Relaxed structures: Nb2Pd

In Nb2Pd, every Pd atom was replaced by Zn, Rh or Ag. Each began in the structure of Nb2Pd, and the atoms and the lattice relaxed within its symmetry.

Nb2Pd (I4/mcm), relaxed in BEEF-vdW (VASP):
{"group": "I4/mcm", "cell": {"a": 6.408, "c": 5.189}, "sites": [["Nb", "8h", 0.1489, 0.3511, 0.5], ["Pd", "4a", 0, 0, 0.25]]}

Nb2Pd (I4/mcm), relaxed in r2SCAN+D3(BJ)-ATM (our DFT code):
{"group": "I4/mcm", "cell": {"a": 6.355, "c": 5.137}, "sites": [["Nb", "8h", 0.1504, 0.3496, 0.5], ["Pd", "4a", 0, 0, 0.25]]}

Nb2Zn (I4/mcm), relaxed in PBEsol (our DFT code):
{"group": "I4/mcm", "cell": {"a": 6.218, "c": 5.07}, "sites": [["Nb", "8h", 0.1522, 0.3478, 0.5], ["Zn", "4a", 0, 0, 0.25]]}

Nb2Zn (I4/mcm), relaxed in BEEF-vdW (VASP):
{"group": "I4/mcm", "cell": {"a": 6.309, "c": 5.139}, "sites": [["Nb", "8h", 0.152, 0.348, 0.5], ["Zn", "4a", 0, 0, 0.25]]}

Nb2Zn (I4/mcm), relaxed in r2SCAN+D3(BJ)-ATM (our DFT code):
{"group": "I4/mcm", "cell": {"a": 6.249, "c": 5.092}, "sites": [["Nb", "8h", 0.1526, 0.3474, 0.5], ["Zn", "4a", 0, 0, 0.25]]}

Nb2Rh (I4/mcm), relaxed in BEEF-vdW (VASP):
{"group": "I4/mcm", "cell": {"a": 6.296, "c": 5.257}, "sites": [["Nb", "8h", 0.1543, 0.3457, 0], ["Rh", "4a", 0, 0, 0.25]]}

Nb2Rh (I4/mcm), relaxed in r2SCAN+D3(BJ)-ATM (our DFT code):
{"group": "I4/mcm", "cell": {"a": 6.237, "c": 5.227}, "sites": [["Nb", "8h", 0.1548, 0.3452, 0], ["Rh", "4a", 0, 0, 0.25]]}

Nb2Ag (I4/mcm), unstable to distortion according to a learned potential, relaxed in PBEsol (our DFT code):
{"group": "I4/mcm", "cell": {"a": 6.43, "c": 5.16}, "sites": [["Ag", "4a", 0, 0, 0.25], ["Nb", "8h", 0.1439, 0.3561, 0.5]]}

Nb2Ag (I4/mcm), unstable to distortion according to a learned potential, relaxed in BEEF-vdW (VASP):
{"group": "I4/mcm", "cell": {"a": 6.509, "c": 5.291}, "sites": [["Ag", "4a", 0, 0, 0.25], ["Nb", "8h", 0.1403, 0.3597, 0.5]]}

Nb2Ag (I4/mcm), unstable to distortion according to a learned potential, relaxed in r2SCAN+D3(BJ)-ATM (our DFT code):
{"group": "I4/mcm", "cell": {"a": 6.459, "c": 5.197}, "sites": [["Ag", "4a", 0, 0, 0.25], ["Nb", "8h", 0.1429, 0.3571, 0.5]]}

Nb2Ag (I4/mcm), held on the lattice of Nb2Pd, relaxed in r2SCAN (our DFT code):
{"group": "I4/mcm", "cell": {"a": 6.373, "c": 5.153}, "sites": [["Ag", "4a", 0, 0, 0.25], ["Nb", "8h", 0.1436, 0.3564, 0.5]]}

Nb2Ag (I4/mcm), held on the lattice of Nb2Pd, relaxed in PBEsol (our DFT code):
{"group": "I4/mcm", "cell": {"a": 6.327, "c": 5.109}, "sites": [["Ag", "4a", 0, 0, 0.25], ["Nb", "8h", 0.1442, 0.3558, 0.5]]}

Nb2Ag (I4/mcm), held on the lattice of Nb2Pd, relaxed in BEEF-vdW (VASP):
{"group": "I4/mcm", "cell": {"a": 6.408, "c": 5.189}, "sites": [["Ag", "4a", 0, 0, 0.25], ["Nb", "8h", 0.1422, 0.3578, 0.5]]}

Nb2Ag (I4/mcm), held on the lattice of Nb2Pd, relaxed in r2SCAN+D3(BJ)-ATM (our DFT code):
{"group": "I4/mcm", "cell": {"a": 6.355, "c": 5.136}, "sites": [["Ag", "4a", 0, 0, 0.25], ["Nb", "8h", 0.1436, 0.3564, 0.5]]}
